Relaxed structures from a DFT study of Rh on W's site at the 1/2⟨111⟩ edge dislocation in W (Im-3m)

They can include metastable forms and reference structures, such as a clean host or a free molecule. Learned potentials proposed many of the starting structures, and made any amorphous part.

The defect in the dipole's cell (RhW608), relaxed in PBEsol with the first 428 atoms held:
609
Lattice="39.8148 0 0 0.4843 31.2347 -2.5757 0 0 7.7272" pbc="T T T"
W 0.711 15.689 -1.291
W 3.355 15.82 -1.294
W 16.659 15.759 -1.286
W 6.01 15.929 -1.294
W 14.012 15.882 -1.284
W 8.679 15.984 -1.291
W 11.351 15.967 -1.287
W 0.592 20.234 -1.29
W 3.272 20.339 -1.292
W 16.762 20.297 -1.286
W 5.967 20.417 -1.292
W 11.377 20.444 -1.288
W 14.076 20.389 -1.286
W 8.672 20.455 -1.29
W 0.388 24.712 -1.285
W 3.152 24.807 -1.289
W 16.925 24.777 -1.291
W 5.909 24.88 -1.291
W 8.663 24.918 -1.29
W 11.415 24.911 -1.289
W 14.168 24.861 -1.289
W 37.164 28.962 -1.287
W 40.011 29.091 -1.287
W 3.028 29.21 -1.289
W 17.08 29.177 -1.29
W 5.849 29.31 -1.29
W 14.257 29.289 -1.29
W 8.653 29.368 -1.291
W 11.45 29.361 -1.29
W 5.374 9.097 -0.057
W 7.901 9.272 -0.063
W 0.574 0.068 -0.001
W 17.627 0.074 -0.002
W 3.426 0.197 -0.001
W 14.772 0.211 -0.003
W 6.273 0.311 -0.003
W 11.928 0.324 0
W 9.102 0.365 -0.002
W 26.237 4.12 -0.001
W 29.012 4.095 0
W 31.789 4.123 0.001
W 23.455 4.192 0
W 34.573 4.195 0
W 20.657 4.295 0.002
W 37.372 4.295 -0.003
W 0.37 4.408 -0.006
W 17.84 4.415 0.005
W 3.21 4.536 -0.01
W 14.991 4.553 0.006
W 6.105 4.687 -0.01
W 12.079 4.715 -0.001
W 9.093 4.819 0
W 23.569 8.638 -0.002
W 26.292 8.576 -0.002
W 29.019 8.553 -0.001
W 31.748 8.574 0.001
W 34.474 8.634 0.002
W 20.855 8.729 0.001
W 37.193 8.722 -0.002
W 18.154 8.838 0.008
W 39.901 8.827 -0.008
W 2.76 8.949 -0.023
W 15.489 8.968 0.026
W 10.375 9.293 0.041
W 37.052 13.234 0.002
W 21.007 13.252 -0.003
W 18.364 13.384 -0.001
W 39.701 13.363 0
W 2.523 13.502 -0.004
W 15.731 13.528 0.002
W 5.157 13.643 -0.005
W 7.801 13.742 -0.004
W 13.098 13.666 0.002
W 10.452 13.753 0
W 39.592 17.923 -0.003
W 2.43 18.047 -0.005
W 5.097 18.148 -0.005
W 15.82 18.071 0.002
W 7.779 18.21 -0.003
W 10.468 18.217 0
W 13.151 18.166 0.002
W 39.41 22.452 0.003
W 2.308 22.552 -0.002
W 5.031 22.632 -0.004
W 15.933 22.578 -0.001
W 7.758 22.681 -0.003
W 10.486 22.687 -0.001
W 13.212 22.651 0
W 39.164 26.873 0.003
W 2.158 26.983 0
W 16.072 27.02 -0.002
W 4.952 27.076 -0.002
W 7.733 27.134 -0.003
W 10.508 27.145 -0.002
W 13.285 27.104 -0.001
W 21.919 31.124 0
W 36.119 31.087 -0.002
W 38.972 31.217 -0.001
W 12.895 9.13 0.063
W 7.845 6.914 1.249
W 25.276 1.925 1.288
W 28.078 1.872 1.288
W 30.875 1.887 1.288
W 22.458 2.027 1.288
W 33.685 1.962 1.288
W 36.509 2.071 1.286
W 19.623 2.152 1.289
W 39.346 2.193 1.285
W 2.385 2.325 1.284
W 16.77 2.29 1.288
W 13.895 2.44 1.286
W 5.261 2.468 1.286
W 8.141 2.579 1.282
W 11.014 2.568 1.288
W 28.098 6.325 1.287
W 30.85 6.332 1.288
W 22.591 6.436 1.289
W 25.346 6.362 1.287
W 33.605 6.383 1.288
W 19.829 6.534 1.292
W 36.365 6.465 1.286
W 17.058 6.646 1.3
W 39.13 6.564 1.281
W 2.091 6.674 1.271
W 4.908 6.789 1.259
W 14.248 6.765 1.31
W 11.331 6.902 1.325
W 25.418 10.831 1.284
W 28.12 10.79 1.286
W 30.826 10.796 1.288
W 33.528 10.847 1.29
W 22.728 10.913 1.284
W 36.219 10.936 1.29
W 20.054 11.022 1.287
W 38.894 11.047 1.287
W 17.401 11.149 1.293
W 1.731 11.175 1.279
W 4.355 11.326 1.27
W 14.775 11.3 1.302
W 6.958 11.479 1.267
W 9.565 11.543 1.288
W 12.173 11.461 1.306
W 38.766 15.598 1.287
W 1.592 15.734 1.284
W 17.539 15.714 1.289
W 14.896 15.844 1.292
W 4.239 15.86 1.281
W 12.24 15.945 1.29
W 6.899 15.955 1.283
W 9.57 15.986 1.287
W 1.483 20.271 1.284
W 4.169 20.369 1.283
W 6.868 20.435 1.285
W 12.278 20.431 1.289
W 14.973 20.361 1.29
W 9.574 20.457 1.287
W 1.309 24.746 1.289
W 4.072 24.835 1.286
W 15.086 24.836 1.286
W 6.828 24.898 1.285
W 9.58 24.921 1.286
W 12.332 24.899 1.287
W 38.115 29.006 1.289
W 1.141 29.131 1.288
W 18.025 29.135 1.285
W 3.97 29.246 1.286
W 6.786 29.336 1.285
W 12.383 29.343 1.285
W 15.196 29.255 1.286
W 9.586 29.374 1.285
W 3.644 8.994 2.544
W 6.228 9.16 2.504
W 8.746 9.3 2.54
W 18.579 0.028 2.575
W 1.525 0.112 2.575
W 4.377 0.238 2.574
W 15.724 0.166 2.573
W 7.218 0.338 2.571
W 12.874 0.291 2.574
W 10.042 0.362 2.574
W 27.163 4.106 2.575
W 29.937 4.099 2.576
W 32.716 4.143 2.576
W 24.384 4.164 2.575
W 35.505 4.226 2.575
W 21.591 4.258 2.577
W 38.308 4.331 2.572
W 1.313 4.449 2.568
W 18.781 4.373 2.579
W 15.946 4.505 2.583
W 4.167 4.583 2.566
W 7.089 4.737 2.574
W 13.058 4.661 2.581
W 10.076 4.81 2.566
W 24.476 8.614 2.573
W 27.2 8.563 2.574
W 29.928 8.555 2.576
W 32.656 8.59 2.577
W 21.758 8.696 2.575
W 35.381 8.661 2.577
W 19.052 8.8 2.581
W 38.098 8.755 2.572
W 0.982 8.865 2.564
W 16.375 8.921 2.593
W 13.754 9.07 2.625
W 11.222 9.255 2.642
W 35.28 13.158 2.579
W 19.244 13.339 2.574
W 37.936 13.276 2.577
W 0.766 13.408 2.574
W 16.608 13.479 2.577
W 3.401 13.55 2.571
W 13.976 13.623 2.578
W 6.037 13.683 2.571
W 11.336 13.732 2.577
W 8.685 13.758 2.573
W 0.66 17.966 2.572
W 16.705 18.033 2.577
W 3.317 18.084 2.57
W 14.043 18.138 2.578
W 5.99 18.174 2.571
W 8.675 18.219 2.573
W 11.364 18.205 2.576
W 0.498 22.487 2.577
W 16.838 22.548 2.574
W 3.215 22.581 2.572
W 14.12 22.63 2.576
W 5.939 22.653 2.572
W 8.667 22.688 2.573
W 11.395 22.68 2.575
W 40.102 26.911 2.577
W 3.09 27.016 2.574
W 17.005 26.986 2.572
W 5.88 27.1 2.573
W 8.658 27.144 2.573
W 11.433 27.137 2.574
W 14.212 27.08 2.574
W 34.218 31.004 2.575
W 37.07 31.13 2.574
W 20.015 31.216 2.575
W 3.022 6.712 3.841
W 5.87 6.835 3.829
W 5.223 11.382 3.842
W 7.826 11.514 3.846
W 26.212 1.9 3.864
W 29.01 1.869 3.864
W 31.81 1.906 3.864
W 23.399 1.989 3.863
W 34.625 1.996 3.863
W 20.57 2.109 3.864
W 37.454 2.111 3.861
W 0.48 2.236 3.86
W 17.724 2.243 3.864
W 3.342 2.372 3.86
W 14.856 2.39 3.862
W 6.223 2.512 3.862
W 11.973 2.532 3.86
W 9.099 2.584 3.859
W 26.263 6.345 3.862
W 29.015 6.322 3.863
W 31.768 6.345 3.864
W 23.51 6.408 3.863
W 34.524 6.407 3.863
W 20.75 6.499 3.866
W 37.286 6.497 3.86
W 0.238 6.599 3.854
W 17.984 6.607 3.872
W 15.193 6.724 3.884
W 8.96 6.919 3.85
W 12.319 6.864 3.899
W 26.318 10.813 3.861
W 29.022 10.786 3.862
W 31.728 10.808 3.864
W 23.624 10.882 3.859
W 34.427 10.874 3.866
W 20.943 10.983 3.861
W 37.113 10.971 3.865
W 18.283 11.105 3.866
W 39.78 11.088 3.86
W 2.609 11.222 3.852
W 15.648 11.246 3.874
W 13.041 11.413 3.883
W 10.437 11.53 3.874
W 39.646 15.643 3.862
W 18.419 15.668 3.863
W 2.473 15.778 3.858
W 15.778 15.802 3.867
W 5.124 15.897 3.857
W 13.127 15.916 3.867
W 7.788 15.974 3.86
W 10.46 15.981 3.864
W 39.518 20.195 3.863
W 2.377 20.306 3.859
W 15.868 20.331 3.865
W 5.068 20.395 3.859
W 7.77 20.447 3.861
W 13.178 20.412 3.865
W 10.476 20.453 3.863
W 39.28 24.678 3.868
W 2.231 24.778 3.863
W 16.005 24.808 3.861
W 4.99 24.859 3.861
W 7.746 24.911 3.861
W 10.498 24.919 3.862
W 13.25 24.882 3.862
W 39.063 29.049 3.864
W 18.971 29.092 3.86
W 2.086 29.171 3.863
W 16.137 29.217 3.861
W 4.91 29.28 3.861
W 13.319 29.319 3.861
W 7.72 29.356 3.861
W 10.518 29.371 3.861
W 16.676 0.12 5.149
W 5.325 0.277 5.149
W 13.822 0.253 5.149
W 8.161 0.356 5.148
W 36.438 4.259 5.149
W 39.246 4.369 5.146
W 2.259 4.491 5.142
W 5.133 4.634 5.141
W 11.078 4.768 5.137
W 25.384 8.593 5.149
W 39.001 8.79 5.146
W 1.873 8.905 5.135
W 4.513 9.043 5.108
W 7.064 9.223 5.073
W 20.125 13.295 5.148
W 1.645 13.455 5.149
W 4.278 13.598 5.146
W 6.918 13.717 5.147
W 38.711 17.879 5.149
W 1.544 18.008 5.147
W 4.206 18.118 5.146
W 6.884 18.195 5.147
W 4.122 22.608 5.147
W 6.848 22.669 5.148
W 17.939 26.949 5.147
W 6.806 27.119 5.148
W 9.583 27.148 5.149
W 15.141 27.052 5.149
W 39.438 0.025 5.15
W 2.475 0.155 5.151
W 10.984 0.347 5.151
W 25.311 4.14 5.151
W 28.088 4.098 5.151
W 30.863 4.108 5.152
W 22.524 4.224 5.152
W 33.644 4.167 5.151
W 19.72 4.334 5.154
W 16.896 4.459 5.158
W 14.028 4.606 5.156
W 8.095 4.783 5.159
W 28.11 8.556 5.15
W 30.838 8.562 5.152
W 33.565 8.611 5.153
W 22.663 8.666 5.15
W 36.287 8.69 5.151
W 19.952 8.763 5.154
W 17.263 8.878 5.163
W 14.616 9.017 5.187
W 12.057 9.2 5.225
W 9.556 9.3 5.156
W 36.167 13.195 5.154
W 38.819 13.319 5.152
W 17.486 13.431 5.151
W 14.854 13.577 5.154
W 12.218 13.703 5.154
W 9.568 13.762 5.15
W 17.589 17.992 5.153
W 14.932 18.106 5.154
W 9.572 18.221 5.15
W 12.259 18.189 5.153
W 1.403 22.52 5.151
W 15.027 22.606 5.151
W 9.577 22.69 5.15
W 12.304 22.668 5.151
W 38.225 26.834 5.155
W 1.223 26.947 5.152
W 4.022 27.047 5.15
W 12.358 27.123 5.15
W 35.168 31.045 5.15
W 20.968 31.17 5.151
W 38.021 31.173 5.15
W 27.145 1.883 6.44
W 29.943 1.875 6.44
W 32.746 1.932 6.439
W 24.338 1.955 6.439
W 35.567 2.032 6.438
W 21.515 2.067 6.44
W 18.675 2.197 6.44
W 38.399 2.151 6.436
W 1.431 2.28 6.436
W 15.814 2.339 6.439
W 4.301 2.42 6.437
W 12.933 2.49 6.436
W 7.182 2.55 6.436
W 10.057 2.582 6.439
W 27.181 6.332 6.438
W 29.933 6.325 6.439
W 24.428 6.383 6.439
W 32.686 6.362 6.44
W 35.444 6.435 6.438
W 21.671 6.467 6.441
W 38.208 6.53 6.435
W 1.163 6.636 6.426
W 18.907 6.569 6.446
W 3.961 6.749 6.413
W 6.849 6.882 6.393
W 27.219 10.799 6.437
W 29.924 10.788 6.439
W 32.629 10.825 6.441
W 21.835 10.947 6.436
W 24.52 10.855 6.435
W 35.324 10.903 6.442
W 38.005 11.008 6.439
W 0.849 11.131 6.433
W 19.167 11.063 6.44
W 16.523 11.196 6.447
W 3.483 11.273 6.424
W 6.089 11.435 6.417
W 8.694 11.537 6.429
W 37.886 15.553 6.44
W 16.128 6.685 6.456
W 13.293 6.811 6.466
W 10.273 6.922 6.451
W 13.906 11.357 6.457
W 11.304 11.501 6.455
W 27.272 19.726 -1.29
W 29.873 19.727 -1.281
W 32.479 19.838 -1.264
W 24.676 19.875 -1.318
W 22.065 20.043 -1.301
W 35.095 19.984 -1.273
W 37.739 20.113 -1.283
W 19.425 20.181 -1.292
W 28.658 24.262 -1.275
W 25.321 24.403 -1.332
W 34.647 24.496 -1.261
W 22.476 24.558 -1.308
W 37.435 24.604 -1.276
W 19.69 24.676 -1.298
W 28.552 28.646 -1.285
W 25.684 28.729 -1.29
W 31.425 28.703 -1.285
W 34.306 28.833 -1.284
W 22.796 28.895 -1.289
W 19.925 29.045 -1.291
W 31.788 24.39 -1.236
W 26.512 22.019 -0.129
W 29.025 13.024 0
W 23.664 13.136 -0.005
W 26.338 13.052 -0.004
W 31.713 13.051 0.003
W 34.389 13.129 0.004
W 26.368 17.522 0
W 29.022 17.488 0
W 31.669 17.544 0.003
W 23.735 17.661 -0.007
W 34.307 17.659 0.006
W 21.105 17.809 -0.004
W 36.945 17.793 0.001
W 18.47 17.948 0.001
W 28.98 21.942 0.05
W 23.966 22.216 -0.048
W 34.056 22.213 0.04
W 36.712 22.339 0.015
W 21.326 22.365 -0.018
W 18.644 22.482 -0.006
W 27.574 26.417 0.001
W 30.547 26.473 0.003
W 24.598 26.615 -0.008
W 33.488 26.626 0.015
W 21.713 26.781 -0.009
W 36.345 26.753 0.01
W 18.88 26.911 -0.005
W 27.614 30.886 0
W 30.435 30.887 0.004
W 24.781 30.98 -0.002
W 33.272 30.971 0.001
W 31.479 22.051 0.084
W 26.318 24.343 1.245
W 25.467 15.322 1.283
W 28.135 15.256 1.287
W 30.807 15.277 1.291
W 22.816 15.438 1.283
W 33.47 15.355 1.293
W 36.121 15.47 1.291
W 20.176 15.574 1.285
W 28.144 19.701 1.284
W 25.541 19.82 1.262
W 30.747 19.753 1.314
W 33.35 19.883 1.312
W 22.939 19.989 1.27
W 35.973 20.028 1.299
W 20.308 20.138 1.281
W 38.625 20.155 1.29
W 17.652 20.261 1.288
W 29.788 24.304 1.34
W 32.756 24.424 1.324
W 23.42 24.514 1.262
W 35.582 24.531 1.31
W 20.617 24.638 1.274
W 38.359 24.641 1.296
W 17.847 24.746 1.283
W 29.505 28.646 1.294
W 26.643 28.686 1.285
W 32.383 28.742 1.289
W 23.761 28.837 1.287
W 35.263 28.877 1.291
W 20.88 28.998 1.286
W 27.335 21.959 2.486
W 24.827 22.158 2.513
W 27.234 13.038 2.573
W 29.923 13.025 2.577
W 24.554 13.103 2.571
W 32.607 13.073 2.579
W 21.891 13.21 2.571
W 27.255 17.508 2.575
W 29.91 17.483 2.576
W 24.616 17.616 2.574
W 32.55 17.578 2.583
W 35.187 17.703 2.581
W 21.984 17.759 2.57
W 37.826 17.837 2.576
W 19.35 17.904 2.575
W 32.323 22.114 2.646
W 22.214 22.32 2.55
W 34.934 22.256 2.606
W 19.541 22.446 2.567
W 37.606 22.376 2.587
W 28.551 26.398 2.583
W 25.586 26.541 2.573
W 31.544 26.529 2.586
W 22.665 26.732 2.566
W 34.446 26.671 2.59
W 37.288 26.794 2.583
W 19.82 26.871 2.569
W 25.729 30.941 2.573
W 28.555 30.874 2.577
W 31.378 30.908 2.579
W 22.879 31.07 2.575
W 29.798 21.954 2.693
W 23.81 19.936 3.843
W 24.363 24.475 3.829
W 21.545 24.599 3.846
W 26.355 15.294 3.86
W 29.025 15.258 3.865
W 31.697 15.295 3.869
W 23.698 15.395 3.857
W 34.354 15.391 3.868
W 21.055 15.528 3.86
W 37.002 15.513 3.865
W 29.017 19.69 3.861
W 26.417 19.781 3.855
W 31.614 19.791 3.898
W 34.221 19.936 3.883
W 21.189 20.092 3.854
W 36.856 20.071 3.872
W 18.54 20.222 3.862
W 27.359 24.254 3.863
W 30.838 24.343 3.92
W 33.712 24.463 3.895
W 36.511 24.568 3.88
W 18.77 24.712 3.856
W 27.597 28.658 3.862
W 30.464 28.667 3.869
W 24.722 28.782 3.863
W 33.347 28.787 3.866
W 21.836 28.948 3.862
W 36.217 28.922 3.866
W 25.445 13.076 5.147
W 22.775 13.17 5.147
W 25.492 17.57 5.147
W 22.859 17.709 5.145
W 20.229 17.857 5.15
Rh 28.149 21.862 5.131
W 25.671 22.113 5.056
W 23.096 22.272 5.115
W 20.439 22.407 5.139
W 17.741 22.516 5.148
W 29.55 26.422 5.148
W 23.629 26.677 5.143
W 20.764 26.827 5.143
W 26.673 30.909 5.149
W 28.13 13.026 5.15
W 30.818 13.036 5.154
W 33.499 13.098 5.155
W 28.138 17.488 5.152
W 30.79 17.511 5.157
W 33.43 17.616 5.158
W 36.066 17.749 5.155
W 33.174 22.17 5.205
W 35.816 22.299 5.173
W 38.506 22.413 5.158
W 26.575 26.47 5.155
W 32.521 26.58 5.169
W 35.398 26.713 5.164
W 29.494 30.876 5.154
W 32.324 30.936 5.154
W 23.831 31.024 5.151
W 30.621 22.027 5.251
W 27.245 15.273 6.437
W 29.917 15.262 6.442
W 32.584 15.324 6.446
W 24.58 15.354 6.433
W 35.238 15.43 6.443
W 21.935 15.482 6.435
W 19.296 15.62 6.438
